Relaxed structures: P-62m Pt2Ge(11-21) on F-43m ScPtSb(110)

2 cells of Pt2Ge(11-21) on 4 of ScPtSb(110), with [1-213] along [1-1-2]; the film is strained by +2.3% and −2.1% in the plane and +0.2% along its normal. The learned potential PET-MAD placed the film on the substrate, for up to three pairs of terminations. DFT then relaxed up to 6 Å on each side of the interface, with the rest of the substrate held and the rest of the film rigid, and the same atoms of each slab alone.

The interface (30 Ge, 100 Pt, 40 Sb and 40 Sc atoms), relaxed in r2SCAN+rVV10:
210
Lattice="4.482 6.3384 0 -13.4459 6.3384 0 0 0 48" pbc="T T F"
Sb -11.202 6.236 7.344
Sb -6.72 6.236 7.344
Sb -2.238 6.236 7.344
Sb 2.244 6.236 7.344
Sc -2.238 3.084 7.623
Sc -11.202 9.422 7.623
Sc -6.72 9.422 7.623
Sc -2.238 9.422 7.623
Pt 0.001 1.497 7.706
Pt -8.963 7.836 7.706
Pt -4.481 7.836 7.706
Pt 0.001 7.836 7.706
Sb -4.482 3.183 9.775
Sb 0 3.183 9.775
Pt -6.726 4.739 9.773
Pt -2.244 4.739 9.773
Pt 2.238 4.739 9.773
Sc -8.963 6.318 9.756
Sc -4.481 6.318 9.756
Sc 0.001 6.318 9.756
Sb -8.964 9.521 9.775
Sb -4.482 9.521 9.775
Pt -6.726 11.078 9.773
Sc -8.963 12.657 9.756
Pt 0 1.585 12.008
Sc -6.723 3.169 12.008
Sc -2.241 3.169 12.008
Sc 2.241 3.169 12.008
Sb -11.205 6.338 12.008
Sb -6.723 6.338 12.008
Sb -2.241 6.338 12.008
Sb 2.241 6.338 12.008
Pt -8.964 7.923 12.008
Pt -4.482 7.923 12.008
Pt 0 7.923 12.008
Sc -6.723 9.508 12.008
Sc 0 0 14.249
Sb -4.482 3.169 14.249
Sb 0 3.169 14.249
Pt -6.723 4.754 14.249
Pt -2.241 4.754 14.249
Pt 2.241 4.754 14.249
Sc -8.964 6.338 14.249
Sc -4.482 6.338 14.249
Sc 0 6.338 14.249
Sb -8.964 9.508 14.249
Sb -4.482 9.508 14.249
Pt -6.723 11.092 14.249
Pt 0 1.585 16.49
Sc -6.723 3.169 16.49
Sc -2.241 3.169 16.49
Sc 2.241 3.169 16.49
Sb -11.205 6.338 16.49
Sb -6.723 6.338 16.49
Sb -2.241 6.338 16.49
Sb 2.241 6.338 16.49
Pt -8.964 7.923 16.49
Pt -4.482 7.923 16.49
Pt 0 7.923 16.49
Sc -6.723 9.508 16.49
Sc 0 0 18.731
Sb -4.482 3.169 18.731
Sb 0 3.169 18.731
Pt -6.723 4.754 18.731
Pt -2.241 4.754 18.731
Pt 2.241 4.754 18.731
Sc -8.964 6.338 18.731
Sc -4.482 6.338 18.731
Sc 0 6.338 18.731
Sb -8.964 9.508 18.731
Sb -4.482 9.508 18.731
Pt -6.723 11.092 18.731
Pt 0 1.585 20.972
Sc -6.723 3.169 20.972
Sc -2.241 3.169 20.972
Sc 2.241 3.169 20.972
Sb -11.205 6.338 20.972
Sb -6.723 6.338 20.972
Sb -2.241 6.338 20.972
Sb 2.241 6.338 20.972
Pt -8.964 7.923 20.972
Pt -4.482 7.923 20.972
Pt 0 7.923 20.972
Sc -6.723 9.508 20.972
Sb -4.481 3.168 23.192
Sb -0.004 3.168 23.199
Pt 2.24 4.744 23.209
Pt -6.727 4.755 23.191
Pt -2.248 4.763 23.222
Sc -8.96 6.337 23.213
Sc -4.489 6.337 23.222
Sc -0.011 6.317 23.198
Sb -8.964 9.505 23.214
Sb -4.492 9.5 23.209
Pt -6.723 11.096 23.202
Sc -8.967 12.667 23.204
Pt -0.017 1.596 25.417
Sc -2.226 3.178 25.448
Sb -6.73 6.335 25.437
Sb 2.243 6.309 25.45
Sb -11.198 6.378 25.414
Pt -8.956 7.921 25.448
Pt 0.008 7.883 25.377
Sc -2.246 9.457 25.394
Sc 2.222 3.158 25.468
Sb -2.287 6.34 25.511
Pt -4.517 7.914 25.46
Sc -6.725 9.528 25.453
Sb -4.391 3.204 27.502
Pt -6.667 4.679 27.513
Sb -8.925 9.589 27.639
Sb -4.508 9.592 27.622
Pt -6.705 11.276 27.617
Sc -0.081 0.083 27.69
Sb -0.065 3.195 27.675
Pt 2.206 4.747 27.689
Sc 0.06 6.386 27.67
Pt -2.282 4.817 27.754
Sc -8.841 6.417 27.829
Sc -4.62 6.455 27.895
Ge -11.334 6.735 29.464
Ge -7.565 8.383 29.709
Pt 0.216 8.163 29.766
Pt -10.787 9.332 29.783
Pt 0.188 1.819 29.902
Ge -5.867 3.746 29.936
Pt -7 5.927 29.931
Pt -2.515 7.831 29.852
Ge -1.342 5.71 29.958
Pt -5.055 8.526 30.035
Pt -9.547 11.66 30.04
Pt 1.108 5.463 30.169
Pt -6.903 10.695 30.297
Pt -4.201 5.731 30.459
Ge -2.018 1.148 30.599
Pt -2.466 3.697 30.708
Ge -8.853 4.524 30.839
Pt -9.36 7.094 30.793
Ge 1.324 3.686 31.935
Ge -5.397 7.157 32.172
Ge -1.745 7.945 32.216
Pt -11.721 7.415 32.289
Pt -7.469 8.705 32.314
Ge -8.394 11.479 32.263
Pt -5.25 3.928 32.416
Pt -0.741 5.324 32.357
Pt -0.708 2.404 32.63
Pt 0.67 7.911 32.621
Pt -7.372 5.775 32.709
Pt 2.71 6.026 32.652
Pt -3.872 9.23 32.663
Pt -5.967 11.228 32.846
Pt -9.982 9.704 33.1
Ge -2.758 3.857 33.238
Pt -3.283 6.317 33.209
Ge -9.411 7.229 33.35
Ge 0.733 6.227 34.383
Ge -5.993 9.423 34.421
Ge -0.019 1.056 34.498
Ge -6.764 4.248 34.513
Pt 1.115 3.63 34.767
Pt -5.608 6.799 34.767
Pt -1.348 7.974 34.809
Pt -8.071 11.143 34.809
Pt -2.24 2.329 35.136
Pt -8.963 5.498 35.136
Pt -4.438 4.202 35.207
Pt -1.283 5.101 35.18
Pt -11.161 7.372 35.207
Pt -8.006 8.27 35.18
Pt 2.844 5.879 35.57
Pt -3.879 9.048 35.57
Ge -3.311 6.579 35.73
Ge -10.034 9.748 35.73
Pt 0.474 6.894 36.796
Pt -6.249 10.063 36.796
Ge -0.653 3.583 36.908
Ge -7.376 6.753 36.908
Pt 0.086 1.162 37.1
Pt -6.637 4.331 37.1
Ge -4.539 3.051 37.388
Ge -11.262 6.22 37.388
Pt -2.748 5.04 37.58
Pt -9.471 8.209 37.58
Pt 1.62 3.522 37.7
Pt -5.103 6.691 37.7
Pt -1.988 7.763 37.661
Pt -8.711 10.932 37.661
Pt -2.343 2.28 38.132
Pt -9.066 5.449 38.132
Ge 2.547 6.02 38.068
Ge -4.176 9.189 38.068
Pt -0.574 4.101 39.465
Pt -7.296 7.271 39.465
Pt -4.947 2.63 39.819
Pt -11.67 5.799 39.819
Ge -1.433 6.544 39.782
Ge -8.156 9.713 39.782
Pt 3.012 4.463 39.933
Pt 1.01 6.472 39.946
Pt -3.711 7.632 39.933
Pt -5.713 9.641 39.946
Pt -0.564 0.961 39.954
Ge 1.331 2.523 40.003
Pt -7.287 4.131 39.954
Ge -5.392 5.692 40.003
Pt -3.16 4.79 40.263
Pt -9.883 7.959 40.263
Ge -2.504 2.424 40.654
Ge -9.227 5.593 40.654

The strained slab of P-62m Pt2Ge(11-21) alone (30 Ge and 60 Pt atoms), relaxed in r2SCAN+rVV10:
90
Lattice="4.482 6.3384 0 -13.4459 6.3384 0 0 0 25.6" pbc="T T F"
Ge -4.745 4.031 7.388
Ge -11.466 7.201 7.388
Ge -1.204 5.927 7.643
Pt 0.181 7.951 7.585
Ge -7.926 9.097 7.643
Pt -6.541 11.121 7.584
Pt -2.513 8.846 7.713
Pt -9.235 12.015 7.713
Pt 0.249 2.482 7.805
Pt -6.473 5.652 7.806
Pt -3.634 6.342 7.806
Pt -10.356 9.512 7.805
Pt 1.262 5.293 7.921
Pt -5.461 8.462 7.92
Ge -1.908 1.214 8.089
Ge -8.63 4.384 8.09
Pt -2.399 3.764 8.283
Pt -9.121 6.934 8.282
Ge 1.339 3.722 9.775
Ge -5.384 6.892 9.776
Ge -1.71 8.405 9.94
Ge -8.434 11.574 9.94
Pt -0.682 5.337 10.035
Pt -7.405 8.507 10.034
Pt -4.943 4.282 10.067
Pt -11.666 7.451 10.066
Pt 2.703 6.105 10.283
Pt -4.02 9.274 10.284
Pt -0.781 2.418 10.378
Pt -7.505 5.586 10.378
Pt 0.649 7.997 10.373
Pt -6.075 11.166 10.373
Pt -3.162 6.538 10.76
Pt -9.886 9.707 10.76
Ge -2.667 3.984 10.931
Ge -9.389 7.153 10.93
Ge 0.723 6.264 12.046
Ge -6 9.433 12.046
Ge -0.034 1.024 12.172
Ge -6.757 4.194 12.172
Pt 1.1 3.637 12.425
Pt -5.623 6.806 12.425
Pt -1.364 7.981 12.467
Pt -8.087 11.15 12.467
Pt -2.256 2.336 12.794
Pt -1.299 5.108 12.838
Pt -8.979 5.505 12.794
Pt -8.022 8.277 12.838
Pt -4.454 4.21 12.865
Pt -11.177 7.379 12.865
Pt 2.828 5.886 13.228
Pt -3.895 9.055 13.228
Ge -3.327 6.586 13.389
Ge -10.05 9.755 13.389
Pt 0.458 6.901 14.454
Pt -6.265 10.07 14.454
Ge -0.669 3.59 14.566
Ge -7.392 6.76 14.566
Pt 0.07 1.169 14.758
Pt -6.653 4.338 14.758
Ge -4.555 3.058 15.046
Ge -11.278 6.227 15.046
Pt -2.764 5.047 15.238
Pt -9.487 8.216 15.238
Pt -2.004 7.77 15.319
Pt -8.727 10.94 15.319
Pt 1.604 3.529 15.359
Pt -5.119 6.698 15.359
Ge 2.531 6.027 15.726
Ge -4.192 9.196 15.726
Pt -2.359 2.287 15.79
Pt -9.082 5.456 15.79
Pt -0.589 4.109 17.124
Pt -7.312 7.278 17.124
Ge -1.449 6.551 17.44
Ge -8.172 9.72 17.44
Pt -4.963 2.637 17.477
Pt -11.686 5.806 17.477
Pt -0.58 0.968 17.612
Pt -7.302 4.138 17.612
Pt 2.996 4.47 17.591
Pt 0.994 6.479 17.604
Pt -3.727 7.639 17.591
Pt -5.729 9.648 17.604
Ge 1.315 2.53 17.661
Ge -5.408 5.699 17.661
Pt -3.176 4.797 17.921
Pt -9.899 7.966 17.921
Ge -2.52 2.431 18.313
Ge -9.243 5.6 18.313
